Relaxed structures: Im-3m Na(111) on P-6m2 MoC(11-20)

1 cell of Na(111) on 2 of MoC(11-20), with [1-10] along [0001]; the film is strained by −1.7% and −4.7% in the plane and +2.3% along its normal. The learned potential PET-MAD placed the film on the substrate, for up to three pairs of terminations. DFT then relaxed up to 6 Å on each side of the interface, with the rest of the substrate held and the rest of the film rigid, and the same atoms of each slab alone.

The interface (C16Mo16Na10), relaxed in r2SCAN+rVV10:
42
Lattice="-5.6394 0 0 -2.8197 -5.0381 0 0 0 35.84" pbc="T T F"
Mo -5.64 -2.587 6.848
Mo -2.82 -2.587 6.848
C -7.05 -4.029 6.953
C -4.23 -4.029 6.953
Mo -5.639 -5.017 8.19
Mo -2.82 -5.017 8.19
C -4.232 -1.647 8.193
C -1.412 -1.647 8.193
C -7.051 -4.202 9.661
C -4.232 -4.202 9.661
Mo -5.64 -2.516 9.655
Mo -2.82 -2.516 9.655
Mo -5.638 -5.036 11.096
Mo -2.819 -5.036 11.096
C -4.232 -1.676 11.103
C -1.412 -1.676 11.103
C -7.05 -4.194 12.545
C -4.229 -4.194 12.545
Mo -5.64 -2.516 12.558
Mo -2.82 -2.518 12.556
Mo -5.639 -5.031 13.99
Mo -2.82 -5.027 13.993
C -4.229 -1.675 14.003
C -1.41 -1.675 14.003
C -7.058 -4.177 15.441
C -4.222 -4.177 15.442
Mo -5.64 -2.51 15.467
Mo -2.82 -2.508 15.472
C -4.239 -1.523 16.764
C -1.401 -1.524 16.765
Mo -2.822 -0.044 16.78
Mo -5.641 -0.033 16.853
Na -5.629 -2.809 18.605
Na -2.811 -1.857 19.096
Na -2.808 -4.966 20.321
Na -5.633 -3.461 21.939
Na -2.816 -1.776 22.911
Na -5.634 -0.09 24.199
Na -5.635 -3.431 25.482
Na -2.815 -1.737 26.764
Na -5.632 -0.026 27.766
Na -5.634 -3.345 29.08

The strained slab of Im-3m Na(111) alone (Na10), relaxed in r2SCAN+rVV10:
10
Lattice="-5.6394 0 0 -2.8197 -5.0381 0 0 0 24" pbc="T T F"
Na -5.67 -3.532 6.538
Na -2.86 -1.823 7.916
Na -5.67 -0.126 8.874
Na -5.652 -3.481 10.17
Na -2.824 -1.789 11.501
Na -5.648 -0.088 12.581
Na -5.648 -3.429 13.864
Na -2.829 -1.735 15.146
Na -5.646 -0.024 16.148
Na -5.648 -3.342 17.462
